Relaxed structures: monolayer PtTe2 on VN(100)

The learned potential PET-MAD placed the sheet on the contact. DFT then relaxed the sheet and the contact's outer planes.

The sheet on a slab of the contact (N25Pt3Te6V25), relaxed in r2SCAN+rVV10:
59
Lattice="3.9586 0 0 -1.9793 10.2847 0 0 0 28.282" pbc="T T F"
N 1.979 0 7.005
N 0 2.057 7.005
N 1.979 4.114 7.005
N 0 6.171 7.005
N 1.979 8.228 7.005
V 0 0 7.291
V 1.979 2.057 7.291
V 0 4.114 7.291
V 1.979 6.171 7.291
V 0 8.228 7.291
V 1.979 0 9.105
V 0 2.057 9.105
V 1.979 4.114 9.105
V 0 6.171 9.105
V 1.979 8.228 9.105
N 0 0 9.245
N 1.979 2.057 9.245
N 0 4.114 9.245
N 1.979 6.171 9.245
N 0 8.228 9.245
N 1.979 0 11.252
N 0 2.057 11.252
N 1.979 4.114 11.252
N 0 6.171 11.252
N 1.979 8.228 11.252
V 0 0 11.401
V 1.979 2.057 11.401
V 0 4.114 11.401
V 1.979 6.171 11.401
V 0 8.228 11.401
N 0 0 13.397
V 1.979 0 13.371
V 0 2.057 13.371
N 1.979 2.057 13.397
N 0 4.114 13.397
V 1.979 4.114 13.371
V 0 6.171 13.371
N 1.979 6.171 13.397
N 0 8.228 13.397
V 1.979 8.228 13.371
V 0.001 0.046 15.293
V 1.98 6.179 15.274
V 0 8.162 15.299
V 1.98 1.872 15.411
V 0.001 4.271 15.415
N 1.98 8.236 15.416
N 0.001 2.074 15.462
N 1.98 4.121 15.461
N 0.001 6.222 15.537
N 0.001 10.191 15.496
Te 1.98 1.352 18.346
Te 0 4.654 18.33
Te 1.979 8.186 18.36
Pt 1.979 5.849 19.692
Pt 0 2.447 19.767
Pt 0 9.306 19.766
Te 0 7.002 21.102
Te 0 0.165 21.202
Te 1.979 3.579 21.192

The sheet on a slab of the contact (N30Pt3Te6V30), relaxed in r2SCAN+rVV10:
69
Lattice="3.9586 0 0 -1.9793 10.2847 0 0 0 30.4702" pbc="T T F"
N 0 0 6.977
N 1.979 2.057 6.977
N 0 4.114 6.977
N 1.979 6.171 6.977
N 0 8.228 6.977
V 1.979 0 7.267
V 0 2.057 7.267
V 1.979 4.114 7.267
V 0 6.171 7.267
V 1.979 8.228 7.267
V 0 0 9.07
V 1.979 2.057 9.07
V 0 4.114 9.07
V 1.979 6.171 9.07
V 0 8.228 9.07
N 1.979 0 9.224
N 0 2.057 9.224
N 1.979 4.114 9.224
N 0 6.171 9.224
N 1.979 8.228 9.224
N 0 0 11.222
N 1.979 2.057 11.222
N 0 4.114 11.222
N 1.979 6.171 11.222
N 0 8.228 11.222
V 1.979 0 11.449
V 0 2.057 11.449
V 1.979 4.114 11.449
V 0 6.171 11.449
V 1.979 8.228 11.449
V 0 0 13.261
V 1.979 2.057 13.261
V 0 4.114 13.261
V 1.979 6.171 13.261
V 0 8.228 13.261
N 1.979 0 13.471
N 0 2.057 13.471
N 1.979 4.114 13.471
N 0 6.171 13.471
N 1.979 8.228 13.471
N 0 0 15.474
N 1.979 2.057 15.474
N 0 4.114 15.474
N 1.979 6.171 15.474
N 0 8.228 15.474
V 1.979 0 15.637
V 0 2.057 15.637
V 1.979 4.114 15.637
V 0 6.171 15.637
V 1.979 8.228 15.637
V -0.001 0.055 17.434
V 1.975 6.184 17.431
V 0.001 8.201 17.445
V 1.977 1.905 17.5
V -0.002 4.238 17.514
N 1.98 8.251 17.636
N -0.002 2.087 17.674
N 1.977 4.107 17.655
N -0.003 6.224 17.727
N -0.001 10.206 17.704
Te 1.955 1.265 20.604
Te -0.022 4.582 20.571
Te 1.95 8.081 20.613
Pt -0.024 2.364 22.021
Pt 1.954 5.763 21.957
Pt -0.028 9.217 22.009
Te 3.931 0.075 23.44
Te 1.955 3.499 23.442
Te -0.026 6.916 23.367
